Relaxed structures: In0.5Ga0.5As/In0.3125Al0.6875As on InP(001)

Each layer is strained to the substrate's lattice, and an alloy is one quasirandom cell.

A superlattice of the two layers (Al15As48Ga12In21), relaxed in r2SCAN:
96
Lattice="8.3226 0 0 0 8.3226 0 0 0 34.6354" pbc="T T T"
Ga 0.007 4.201 0.695
Ga 4.153 4.194 0.709
In 0.002 8.289 0.71
Ga 4.154 8.285 0.721
As 2.078 4.189 2.043
As 6.241 4.24 2.066
As 6.133 8.233 2.177
As 2.186 8.309 2.153
In 2.123 2.125 3.636
In 6.206 2.113 3.619
Ga 6.199 6.198 3.573
In 2.111 6.209 3.676
As 8.185 6.239 5.013
As 8.321 2.075 5.134
As 4.29 6.136 5.133
As 4.171 2.19 5.254
Ga 4.21 4.202 6.648
In 8.278 4.197 6.637
In 4.205 8.288 6.647
In 8.269 8.279 6.642
As 2.184 4.27 8.039
As 6.14 4.165 8.167
As 2.075 8.212 8.151
As 6.238 0.007 8.281
In 2.111 2.113 9.549
Ga 2.117 6.205 9.542
Ga 6.203 2.119 9.577
Ga 6.211 6.214 9.562
As 0.001 6.143 10.858
As 8.214 2.185 10.964
As 4.164 6.24 10.96
As 4.264 2.077 11.066
Ga 4.194 4.192 12.36
Ga 8.277 4.2 12.35
Ga 4.203 8.285 12.377
In 8.28 8.291 12.377
As 2.076 4.155 13.63
As 2.19 0.012 13.751
As 6.233 4.266 13.777
As 6.129 8.211 13.895
In 2.115 6.203 15.235
In 2.125 2.127 15.273
In 6.198 2.115 15.296
Ga 6.191 6.197 15.309
As 8.247 6.234 16.66
As 0.01 2.079 16.782
As 4.219 6.116 16.799
As 4.152 2.199 16.92
In 0.014 4.196 18.292
Al 4.153 4.194 18.335
In 0.015 8.279 18.281
In 4.146 8.285 18.287
As 6.156 4.261 19.745
As 2.169 4.181 19.825
As 6.245 8.228 19.816
As 2.079 8.311 19.897
Al 2.094 2.096 21.208
In 6.233 2.099 21.223
Al 2.094 6.231 21.226
Al 6.232 6.229 21.196
As 4.181 6.242 22.578
As 8.306 6.231 22.559
As 0.103 2.088 22.667
As 4.06 2.081 22.686
Al 4.165 4.191 23.965
Al 8.321 4.189 23.964
Al 4.165 8.293 23.968
Al 8.321 8.291 23.966
As 6.243 4.159 25.333
As 2.082 4.271 25.27
As 2.091 8.215 25.29
As 6.233 0.002 25.353
In 2.1 2.092 26.724
Al 6.229 2.093 26.726
Al 2.095 6.231 26.719
Al 6.23 6.23 26.714
As 0.012 6.242 28.018
As 8.225 2.077 28.135
As 4.151 6.154 28.09
As 4.265 2.169 28.206
In 0.012 4.197 29.644
Al 4.164 4.196 29.596
In 0.012 8.284 29.647
In 4.159 8.288 29.637
As 2.209 4.158 31.114
As 6.126 4.285 31.05
As 2.088 0.01 31.247
As 6.244 8.209 31.185
In 6.211 2.124 32.526
Al 2.117 6.209 32.518
Al 2.122 2.12 32.555
Al 6.21 6.205 32.555
As 0.01 6.136 33.823
As 0.088 2.189 33.935
As 4.153 6.24 33.936
As 4.084 2.079 34.045
